Relaxed structures from a DFT study of interstitial H near the interface of amorphous HfO2 on amorphous InGaZnO4

They can include metastable forms and reference structures, such as a clean host or a free molecule. Learned potentials proposed many of the starting structures, and made any amorphous part.

A periodic cell (Ga20HHf40In20O160Zn20, charge -1), relaxed in r2SCAN:
261
Lattice="11 0 0 0 11 0 0 0 26.3517" pbc="T T T"
O 7.869 1.036 0.073
O 6.032 8.399 0.133
In 1.717 9.306 0.234
O 5.174 0.082 0.474
O 4.343 5.709 0.469
Ga 0.852 4.338 0.721
O 3.42 8.259 0.696
In 9.525 2.157 0.895
O 10.36 5.591 0.888
Zn 5.224 2.017 1.007
O 0.207 7.955 1.123
Zn 6.966 7.493 1.607
O 7.618 9.774 1.552
O 7.167 5.423 1.699
In 4.831 9.559 1.824
O 0.732 10.289 1.85
In 1.867 1.035 1.897
In 9.688 9.566 1.858
O 0.738 2.837 1.982
O 1.822 5.364 1.994
Zn 7.26 0.6 2.059
O 3.642 2.14 2.189
Ga 8.979 5.513 2.24
In 3.624 6.599 2.248
O 8.784 7.458 2.293
O 6.621 2.422 2.351
Ga 0.638 6.769 2.477
O 9.214 3.664 2.643
O 9.255 0.862 2.651
O 5.354 7.748 2.801
O 3.189 10.437 2.832
Zn 2.925 3.762 2.871
Zn 6.194 4.203 2.926
O 1.964 7.824 3.148
O 4.488 4.852 3.449
O 5.831 10.864 3.379
O 10.445 5.932 3.645
Ga 1.6 9.617 3.582
Zn 4.21 0.93 3.711
Zn 8.146 2.437 3.843
In 0.088 3.846 3.784
O 10.332 9.3 3.922
O 1.227 0.624 4.092
O 7.66 6.004 4.505
In 9.127 7.611 4.513
In 10.197 0.384 4.599
O 1.976 3.986 4.564
In 5.785 7.208 4.773
Ga 6.838 10.383 4.809
O 3.661 6.802 4.919
O 6.766 3.287 4.997
O 7.304 8.663 4.973
O 8.169 0.677 5.212
O 10.195 2.635 5.192
O 3.737 1.752 5.378
O 2.062 9.434 5.436
In 3.648 4.782 5.511
Ga 7.273 4.823 5.864
Zn 5.441 2.149 6.043
In 2.024 0.64 6.094
Ga 2.986 7.99 6.103
O 5.958 0.081 6.279
O 5.64 5.599 6.295
O 9.936 7.537 6.456
O 10.973 10.766 6.498
O 4.76 8.459 6.653
Zn 0.4 8.82 6.782
Ga 10.646 3.064 6.933
Ga 7.741 0.932 7.076
O 8.399 4.883 7.316
O 0.095 4.773 7.419
O 1.822 7.422 7.387
Ga 4.877 10.126 7.435
O 3.248 4.42 7.504
O 1.01 1.942 7.615
Ga 9.792 6.115 7.565
O 6.484 2.211 7.665
O 9.211 2.152 7.743
Zn 5.572 6.969 7.709
O 3.15 10.731 7.689
Zn 1.761 5.6 8.105
O 8.494 10.571 8.05
In 10.413 0.408 8.462
O 7.203 7.262 8.658
In 7.834 3.449 8.847
O 0.606 9.561 8.829
O 5.79 10.402 8.967
Ga 4.296 4.496 9.072
O 4.428 6.418 9.13
Zn 2.018 2.331 9.182
O 10.262 6.707 9.303
In 7.561 9.176 9.252
Ga 2.389 10.029 9.254
Zn 5.522 1.353 9.419
O 3.954 2.675 9.532
O 6.138 4.509 9.623
O 3.651 8.922 9.964
O 2.338 5.392 10.074
Ga 10.889 8.369 10.081
O 7.228 1.902 10.233
O 2.155 0.501 10.279
O 10.118 0.976 10.433
Ga 3.119 7.134 10.427
In 6.34 6.517 10.524
O 8.978 3.973 10.584
O 9.28 9.126 10.601
Ga 9.635 5.695 10.745
O 1.297 2.779 10.956
O 1.394 7.919 11.042
O 6.499 8.764 11.068
Ga 4.917 9.774 11.145
O 5.065 0.609 11.257
In 8.345 0.571 11.363
In 3.429 1.82 11.546
O 8.232 6.54 11.514
Zn 0.671 0.623 11.584
Zn 6.96 3.265 11.595
Ga 1.702 4.444 11.621
O 4.497 6.778 11.694
O 10.989 5.218 11.885
O 3.441 3.861 12.177
In 9.964 3.213 12.427
O 6.29 4.756 12.46
Ga 4.525 5.213 12.618
In 8.557 8.443 12.553
O 0.347 9.957 12.559
O 4.24 9.364 12.822
O 8.02 2.134 12.88
Ga 1.102 8.316 12.97
O 8.082 10.49 13.062
O 10.902 1.58 13.271
O 2.788 1.021 13.355
O 1.971 6.657 13.424
O 10.385 7.536 13.351
O 1.119 3.92 13.615
Zn 7.59 5.719 13.59
Zn 5.499 8.21 13.585
O 7.205 7.578 13.83
O 9.309 4.637 13.885
Zn 10.355 10.707 13.988
Hf 0.131 5.757 14.109
Zn 3.281 10.275 14.195
O 4.378 5.674 14.354
Hf 1.596 2.175 14.453
Hf 7.488 1.057 14.66
O 1.897 8.81 14.764
O 5.762 2.356 15.168
Hf 3.028 6.998 15.282
O 6.972 5.032 15.446
O 4.696 8.242 15.414
O 9.01 10.96 15.408
O 0.689 0.194 15.467
O 8.638 2.434 15.69
Hf 5.07 4.291 15.664
O 3.23 2.932 15.797
O 1.495 5.686 15.757
O 6.155 10.863 15.765
O 10.034 6.029 15.882
O 0.571 2.571 16.12
Hf 8.78 4.445 16.059
O 3.357 10.845 16.052
Hf 4.655 1.25 16.544
H 3.815 5.599 16.52
Hf 10.12 1.194 16.585
Hf 1.315 9.673 16.703
Hf 5.848 9.058 16.821
O 7.508 8.038 16.952
O 10.764 8.256 17.121
O 2.383 7.831 17.177
Hf 0.496 6.367 17.393
Hf 1.835 3.386 17.533
O 5.507 4.316 17.578
O 10.849 4.306 17.575
O 10.476 10.628 17.84
O 8.221 4.739 17.927
O 5.094 7.48 18.034
O 5.92 1.48 18.111
O 3.503 2.23 18.242
Hf 9.024 8.759 18.158
O 9.341 1.974 18.301
Hf 6.639 6.149 18.328
O 2.235 10.279 18.352
O 5.062 9.979 18.539
O 2.037 5.192 18.558
O 7.925 10.392 18.583
O 1.079 2.104 18.831
Hf 3.485 8.525 19.029
Hf 9.815 3.797 19.234
Hf 5.222 3.179 19.255
O 10.539 6.144 19.299
O 8.078 7.248 19.275
Hf 9.645 0.43 19.655
Hf 2.557 0.854 19.692
O 1.627 7.813 19.748
Hf 6.304 0.23 19.778
O 5.789 5.361 19.884
O 9.967 8.977 19.988
O 6.851 2.534 20.246
O 4.561 1.282 20.409
Hf 1.339 5.809 20.374
O 8.586 4.785 20.482
O 0.483 0.194 20.632
O 2.964 9.948 20.646
O 0.364 4.082 20.735
O 4.202 7.619 20.709
O 9.664 2.229 20.756
O 4.109 3.824 20.832
Hf 9.233 6.665 20.916
O 8.095 0.158 20.954
Hf 0.756 9.156 21.073
O 2.269 1.978 21.433
O 5.972 9.893 21.472
Hf 4.631 5.728 21.653
Hf 0.367 2.266 21.843
Hf 7.579 3.582 21.792
O 0.116 7.024 21.772
O 7.915 7.8 21.919
O 2.502 5.918 22.002
Hf 4.15 9.212 22.266
Hf 4.114 2.333 22.354
O 6.477 5.186 22.361
Hf 7.88 9.76 22.416
O 2.052 8.686 22.633
O 10.058 9.545 22.59
O 8.911 5.539 22.847
O 4.023 0.217 22.86
O 6.161 2.437 22.913
O 5.066 7.374 23.127
O 8.732 2.846 23.295
O 4.118 4.285 23.253
O 0.572 0.818 23.452
O 0.403 3.399 23.523
Hf 1.504 6.954 23.458
Hf 7.224 6.7 23.589
O 8.492 0.096 24.033
O 7.224 8.751 24.143
O 3.247 2.106 24.326
Hf 9.681 4.4 24.364
Hf 10.383 10.418 24.383
O 3.931 9.255 24.537
O 6.105 0.296 24.578
Hf 7.304 1.973 24.582
O 0.067 6.015 24.605
O 2.922 6.338 24.724
Hf 4.107 0.228 24.881
O 5.87 5.838 24.934
O 0.584 8.623 24.898
Hf 1.183 2.057 24.991
Hf 3.979 4.345 25.214
O 8.48 6.336 25.253
Hf 4.553 7.409 25.345
O 8.222 3.59 25.632
O 5.55 3.069 25.757
Hf 7.249 10.012 25.802
O 10.78 0.802 25.933
O 10.731 3.332 25.928
Hf 10.135 7.269 25.878
O 9.281 9.244 25.924
O 2.239 3.68 26.026
O 2.361 0.367 26.119
Zn 6.821 4.788 26.267

A periodic cell (Ga20HHf40In20O160Zn20, charge -1), relaxed in r2SCAN:
261
Lattice="11 0 0 0 11 0 0 0 26.3517" pbc="T T T"
O 7.91 1.041 0.055
O 6.085 8.398 0.106
In 1.758 9.316 0.228
O 4.411 5.708 0.439
O 5.215 0.09 0.467
Ga 0.912 4.345 0.712
O 3.468 8.265 0.671
In 9.562 2.17 0.877
O 10.417 5.604 0.889
Zn 5.263 2.029 0.99
O 0.235 7.97 1.12
O 7.651 9.781 1.535
Zn 7.002 7.49 1.589
O 7.209 5.421 1.688
In 4.872 9.567 1.815
In 9.721 9.569 1.846
O 0.771 10.3 1.841
In 1.907 1.048 1.892
O 0.791 2.855 1.987
O 1.874 5.373 1.988
Zn 7.293 0.604 2.056
O 3.685 2.158 2.189
Ga 9.025 5.514 2.222
In 3.668 6.602 2.205
O 8.808 7.455 2.301
O 6.65 2.429 2.351
Ga 0.675 6.773 2.469
O 9.284 0.866 2.636
O 9.252 3.666 2.635
O 5.389 7.751 2.786
O 3.225 10.45 2.82
Zn 2.973 3.774 2.897
Zn 6.213 4.215 2.909
O 2.005 7.833 3.13
O 5.865 10.867 3.389
O 4.526 4.884 3.468
O 10.482 5.935 3.64
Ga 1.638 9.625 3.566
Zn 4.249 0.94 3.705
Zn 8.165 2.459 3.845
In 0.123 3.849 3.789
O 10.344 9.3 3.913
O 1.239 0.632 4.084
O 7.675 6 4.536
In 9.137 7.612 4.507
In 10.202 0.385 4.579
O 2.012 4.007 4.583
In 5.809 7.202 4.764
Ga 6.849 10.394 4.84
O 3.695 6.834 4.939
O 6.779 3.287 5.016
O 7.31 8.668 4.984
O 8.174 0.697 5.218
O 10.199 2.643 5.186
O 3.746 1.74 5.378
O 2.09 9.453 5.423
In 3.658 4.823 5.555
Ga 7.27 4.82 5.891
In 2.029 0.636 6.081
Zn 5.428 2.182 6.058
Ga 3.012 8.024 6.114
O 5.967 0.101 6.316
O 5.645 5.614 6.322
O 9.923 7.521 6.46
O 10.969 10.735 6.471
O 4.765 8.482 6.716
Zn 0.4 8.794 6.765
Ga 10.622 3.061 6.939
Ga 7.721 0.991 7.081
O 0.076 4.776 7.402
O 8.339 4.898 7.391
O 1.825 7.43 7.367
Ga 4.875 10.159 7.473
O 0.996 1.931 7.584
O 3.282 4.508 7.572
Ga 9.763 6.105 7.577
O 9.178 2.171 7.748
O 6.451 2.268 7.692
Zn 5.545 6.966 7.74
O 3.135 10.733 7.704
O 8.434 10.579 8.026
Zn 1.736 5.619 8.093
In 10.383 0.372 8.395
O 7.181 7.275 8.691
O 0.594 9.523 8.813
In 7.779 3.475 8.93
O 5.731 10.444 9.048
Zn 1.986 2.276 9.172
Ga 4.176 4.54 9.27
O 4.49 6.452 9.266
O 10.262 6.682 9.307
In 7.532 9.204 9.263
Ga 2.365 10.007 9.255
Zn 5.459 1.413 9.465
O 3.898 2.689 9.569
O 6.07 4.474 10.007
O 3.624 8.916 10.011
O 2.378 5.405 10.092
Ga 10.886 8.343 10.067
O 2.118 0.474 10.28
O 10.105 0.894 10.341
O 7.155 1.959 10.269
O 9.058 3.969 10.534
In 6.294 6.595 10.568
Ga 3.132 7.146 10.558
O 9.249 9.017 10.573
Ga 9.611 5.705 10.755
O 1.304 2.782 10.931
O 1.377 7.91 11.073
O 6.439 8.768 11.076
Ga 4.892 9.863 11.12
O 4.991 0.698 11.322
In 8.359 0.692 11.353
Zn 0.618 0.55 11.558
In 3.314 1.863 11.616
Ga 1.657 4.434 11.627
O 8.154 6.43 11.591
Zn 6.672 3.308 11.715
O 10.986 5.272 11.886
O 4.505 6.739 11.899
O 3.417 3.942 12.18
In 9.833 3.262 12.44
In 8.551 8.424 12.523
O 0.186 9.896 12.54
O 4.207 9.451 12.806
O 7.878 2.18 12.863
Ga 4.414 5.23 12.939
O 8.001 10.48 12.944
Ga 1.014 8.304 12.971
O 10.603 1.468 13.065
O 6.125 4.51 13.142
O 2.46 1.008 13.302
O 1.993 6.665 13.43
O 10.348 7.472 13.382
Zn 5.486 8.281 13.509
O 1.023 3.86 13.577
Zn 7.671 5.775 13.736
O 7.18 7.625 13.821
O 9.325 4.632 13.934
Zn 10.117 10.649 13.919
Hf 0.179 5.711 14.13
Zn 3.198 10.358 14.142
Hf 7.255 0.958 14.544
Hf 1.162 2.04 14.47
O 1.819 8.846 14.711
O 5.517 2.159 14.834
O 4.251 5.477 14.78
Hf 2.968 7.143 15.262
O 4.702 8.203 15.344
O 8.767 10.806 15.342
Hf 5.612 4.119 15.448
O 0.445 0.245 15.461
O 7.32 5.149 15.631
O 10.61 2.71 15.698
O 5.965 10.821 15.72
O 8.096 2.299 15.776
O 1.627 5.679 15.793
O 10.166 5.956 15.919
O 2.411 2.378 15.969
O 3.205 10.757 16.043
Hf 9.105 4.213 16.142
H 4.309 3.203 16.438
Hf 9.746 1.083 16.53
Hf 4.478 1.297 16.475
Hf 1.295 9.779 16.705
Hf 5.837 9.039 16.79
O 7.505 8.025 16.958
O 2.384 7.87 17.125
O 10.791 8.242 17.116
Hf 0.584 6.385 17.409
O 5.673 4.474 17.464
Hf 1.842 3.33 17.639
O 10.979 4.246 17.587
O 10.482 10.62 17.807
O 5.08 7.438 17.943
O 5.828 1.503 17.992
O 8.403 4.657 17.968
Hf 9.062 8.761 18.138
Hf 6.764 6.142 18.158
O 9.314 1.984 18.298
O 3.484 2.289 18.379
O 2.232 10.277 18.374
O 5.099 9.947 18.528
O 7.97 10.431 18.505
O 2.182 5.2 18.561
O 1.017 2.008 18.818
Hf 3.54 8.511 19.011
Hf 5.284 3.262 19.113
O 8.203 7.208 19.221
Hf 9.882 3.779 19.257
O 10.631 6.088 19.294
Hf 9.718 0.431 19.637
Hf 6.325 0.269 19.718
Hf 2.59 0.83 19.727
O 1.68 7.794 19.709
O 5.896 5.385 19.785
O 10.02 9.007 19.962
O 6.873 2.515 20.134
O 4.606 1.239 20.409
Hf 1.43 5.788 20.365
O 8.694 4.766 20.542
O 3.012 9.926 20.636
O 0.541 0.186 20.662
O 0.473 4.053 20.729
O 4.275 7.617 20.67
O 9.711 2.222 20.759
O 4.239 3.826 20.779
O 8.137 0.163 20.896
Hf 9.298 6.667 20.906
Hf 0.817 9.138 21.055
O 2.32 2.004 21.42
O 6.023 9.913 21.438
Hf 4.738 5.725 21.581
Hf 7.59 3.527 21.718
O 0.192 7.029 21.745
Hf 0.416 2.257 21.848
O 7.951 7.815 21.863
O 2.593 5.924 21.984
Hf 4.221 9.212 22.247
Hf 4.179 2.328 22.308
O 6.571 5.178 22.315
Hf 7.929 9.771 22.371
O 2.114 8.68 22.619
O 10.106 9.546 22.575
O 4.061 0.214 22.845
O 6.216 2.399 22.865
O 9.009 5.644 22.874
O 5.141 7.377 23.09
O 4.199 4.279 23.206
O 8.756 2.895 23.258
Hf 1.571 6.947 23.437
O 0.634 0.82 23.451
O 0.442 3.4 23.517
Hf 7.294 6.715 23.562
O 8.543 0.124 23.997
O 7.296 8.764 24.112
O 3.305 2.12 24.303
Hf 9.732 4.416 24.343
Hf 10.427 10.425 24.365
O 4.001 9.254 24.514
O 6.151 0.303 24.567
Hf 7.354 1.98 24.563
O 0.136 6.02 24.607
O 2.99 6.328 24.697
Hf 4.154 0.234 24.861
O 5.931 5.833 24.893
O 0.636 8.635 24.887
Hf 1.236 2.065 24.99
Hf 4.038 4.338 25.166
O 8.521 6.346 25.273
Hf 4.615 7.406 25.314
O 8.282 3.589 25.619
O 5.61 3.066 25.728
Hf 7.296 10.017 25.783
O 10.823 0.816 25.921
O 10.785 3.348 25.923
Hf 10.188 7.276 25.861
O 9.328 9.259 25.908
O 2.297 3.688 26.01
O 2.408 0.379 26.107
Zn 6.882 4.806 26.242

A periodic cell (Ga20HHf40In20O160Zn20, charge -1), relaxed in r2SCAN:
261
Lattice="11 0 0 0 11 0 0 0 26.3517" pbc="T T T"
O 7.842 1.014 0.074
O 6.013 8.358 0.142
In 1.703 9.278 0.234
O 5.162 0.05 0.464
O 4.334 5.677 0.451
Ga 0.84 4.311 0.716
O 3.408 8.231 0.691
In 9.503 2.126 0.897
O 10.337 5.555 0.868
Zn 5.226 1.988 1.014
O 0.185 7.921 1.138
Zn 6.934 7.457 1.637
O 7.6 9.752 1.554
O 7.137 5.389 1.735
In 4.838 9.532 1.832
In 1.869 1.02 1.891
In 9.671 9.52 1.879
O 0.732 10.258 1.857
O 0.725 2.808 1.966
O 1.803 5.335 2.002
Zn 7.261 0.573 2.097
O 3.639 2.137 2.193
Ga 8.967 5.487 2.222
In 3.628 6.554 2.241
O 8.751 7.421 2.318
O 6.61 2.39 2.367
Ga 0.64 6.755 2.504
O 9.203 3.639 2.624
O 9.252 0.832 2.658
O 5.326 7.719 2.84
O 3.206 10.452 2.804
Zn 2.929 3.745 2.912
Zn 6.19 4.159 3.002
O 1.982 7.802 3.152
O 5.831 10.837 3.407
O 4.478 4.833 3.49
O 10.429 5.909 3.644
Ga 1.648 9.61 3.553
Zn 4.239 0.949 3.719
In 0.076 3.821 3.759
Zn 8.17 2.428 3.877
O 10.291 9.256 3.939
O 1.226 0.621 4.078
In 10.21 0.339 4.598
O 1.946 3.944 4.589
O 7.618 5.968 4.601
In 9.086 7.569 4.551
In 5.752 7.14 4.828
Ga 6.815 10.351 4.856
O 6.77 3.258 5.013
O 3.632 6.734 4.98
O 7.261 8.623 4.997
O 8.183 0.623 5.232
O 10.142 2.64 5.17
O 3.772 1.775 5.405
O 2.161 9.473 5.371
In 3.602 4.712 5.598
Ga 7.249 4.762 5.957
In 2.064 0.591 6.07
Zn 5.471 2.103 6.15
Ga 2.974 8.002 6.085
O 5.934 0.048 6.322
O 5.589 5.501 6.379
O 9.886 7.51 6.51
O -0.001 10.726 6.5
O 4.746 8.368 6.722
Zn 0.331 8.806 6.839
Ga 10.687 3.094 6.885
Ga 7.862 0.939 7.082
O 8.386 4.853 7.4
O 1.786 7.503 7.367
O 1.067 1.949 7.484
O 0.095 4.795 7.458
Ga 4.861 10.059 7.455
O 3.14 4.431 7.618
Ga 9.758 6.099 7.641
O 6.655 2.219 7.672
O 3.127 10.64 7.71
O 9.323 2.143 7.756
Zn 5.463 6.848 7.809
Zn 1.772 5.723 8.115
O 8.552 10.588 8.11
In 10.513 0.446 8.474
Zn 2.352 2.838 8.586
O 7.123 7.293 8.689
O 0.557 9.54 8.862
In 8.022 3.385 8.994
O 5.788 10.325 8.984
O 4.213 2.51 9.097
In 7.565 9.188 9.269
Ga 2.361 9.957 9.285
Zn 5.689 1.25 9.376
O 4.513 6.193 9.369
O 10.17 6.745 9.406
Ga 4.646 4.295 9.489
O 6.493 4.534 9.921
O 3.678 8.822 9.931
O 2.074 5.745 10.088
Ga 10.821 8.409 10.154
O 7.234 1.94 10.347
O 2.18 0.349 10.397
O 10.134 1.006 10.426
O 1.686 2.943 10.477
O 9.262 3.941 10.599
In 6.319 6.617 10.586
Ga 3.094 7.187 10.634
O 9.205 9.153 10.693
Ga 9.573 5.715 10.852
O 6.428 8.759 11.128
Ga 4.855 9.815 11.143
O 5.077 0.618 11.231
O 1.343 8.125 11.15
In 3.414 1.841 11.279
Ga 1.524 4.53 11.32
In 8.398 0.639 11.429
O 4.473 3.742 11.356
Zn 0.689 0.711 11.534
O 8.136 6.485 11.665
Zn 6.516 3.243 11.765
O 4.43 6.683 11.942
O 10.954 5.226 12.049
In 8.43 8.539 12.641
O 0.272 10.149 12.629
In 9.74 3.342 12.673
Ga 4.241 5.021 12.779
O 4.016 9.407 12.757
O 7.994 2.203 12.928
O 2.489 4.214 12.917
Ga 0.988 8.509 13.015
O 0.194 1.904 13.116
O 7.972 10.577 13.122
O 2.865 1.262 13.308
O 6.035 4.48 13.293
O 10.265 7.676 13.362
Zn 5.255 8.133 13.437
O 1.804 6.854 13.512
Zn 7.438 5.858 13.725
O 7.015 7.69 13.852
O 9.106 4.862 13.987
Zn 10.752 0.06 14.142
H 0.352 4.037 14.089
Hf 1.888 2.735 14.197
Hf 0.029 5.931 14.157
Zn 3.239 10.471 14.189
O 4.117 5.616 14.624
Hf 7.69 1.008 14.719
O 1.808 8.969 14.829
O 6.025 2.346 15.185
Hf 2.87 7.166 15.257
O 4.594 8.223 15.314
O 9.315 0.114 15.436
Hf 5.365 4.25 15.427
O 0.877 0.225 15.729
O 8.907 2.534 15.666
O 3.441 3.003 15.703
O 7.027 5.353 15.838
O 1.51 5.627 15.757
O 0.839 2.664 15.892
O 10.045 6.127 15.947
O 6.43 10.891 15.86
O 3.839 10.754 16.02
Hf 8.891 4.481 16.179
Hf 4.803 1.353 16.529
Hf 10.399 1.388 16.713
Hf 5.667 9.166 16.713
Hf 1.099 9.607 16.835
O 7.346 8.133 16.951
O 2.245 7.751 17.16
O 10.649 8.182 17.231
Hf 1.939 3.351 17.427
O 5.269 4.302 17.425
Hf 0.499 6.324 17.432
O 10.731 4.178 17.471
O 4.934 7.428 17.894
O 10.433 10.599 17.891
O 8.158 4.607 18.02
O 5.952 1.493 18.144
Hf 6.56 6.128 18.078
O 3.506 2.212 18.205
Hf 8.884 8.732 18.16
O 9.285 1.947 18.34
O 2.28 10.207 18.288
O 1.034 1.908 18.469
O 2.006 5.123 18.518
O 5.068 9.915 18.587
O 7.901 10.393 18.686
Hf 3.47 8.473 19.016
Hf 5.218 3.233 19.217
O 8.008 7.146 19.166
Hf 9.754 3.783 19.257
O 10.518 6.002 19.274
Hf 2.539 0.791 19.633
Hf 9.552 0.426 19.654
O 5.727 5.332 19.719
O 1.588 7.747 19.717
Hf 6.256 0.207 19.817
O 9.885 8.766 20.017
O 6.812 2.561 20.263
O 4.517 1.264 20.383
Hf 1.312 5.727 20.379
O 8.597 4.777 20.541
O 0.427 0.132 20.572
O 2.926 9.923 20.617
O 0.415 3.957 20.66
O 4.19 7.598 20.686
O 9.627 2.215 20.785
O 4.067 3.814 20.788
Hf 9.179 6.701 20.854
O 8.041 0.17 21.019
Hf 0.692 9.095 21.054
O 2.22 1.931 21.34
O 5.93 9.867 21.494
Hf 4.617 5.707 21.581
O 0.084 6.925 21.746
Hf 7.557 3.565 21.81
Hf 0.334 2.202 21.857
O 7.857 7.776 21.899
O 2.488 5.894 21.982
Hf 4.077 2.308 22.316
O 6.437 5.185 22.291
Hf 4.107 9.187 22.263
Hf 7.84 9.736 22.438
O 1.999 8.645 22.598
O 10.036 9.5 22.579
O 3.98 0.195 22.844
O 6.112 2.421 22.914
O 8.847 5.508 22.888
O 5.023 7.355 23.113
O 4.088 4.259 23.212
O 8.688 2.81 23.329
O 0.563 0.771 23.445
Hf 1.474 6.911 23.447
O 0.366 3.361 23.507
Hf 7.192 6.669 23.582
O 8.475 0.042 24.05
O 7.195 8.709 24.153
O 3.213 2.088 24.291
Hf 9.637 4.375 24.383
Hf 10.363 10.375 24.387
O 3.894 9.235 24.526
O 6.084 0.259 24.561
Hf 7.249 1.964 24.603
O 0.036 5.985 24.595
O 2.898 6.311 24.712
Hf 4.086 0.211 24.869
O 5.836 5.789 24.905
O 0.571 8.588 24.899
Hf 1.156 2.028 24.987
Hf 3.959 4.313 25.175
O 8.442 6.328 25.277
Hf 4.53 7.384 25.333
O 5.518 3.021 25.737
O 8.178 3.582 25.655
Hf 7.232 9.986 25.81
O 10.76 0.764 25.922
O 10.708 3.295 25.925
Hf 10.114 7.237 25.882
O 9.267 9.212 25.934
O 2.215 3.662 26
O 2.345 0.355 26.112
Zn 6.78 4.79 26.292
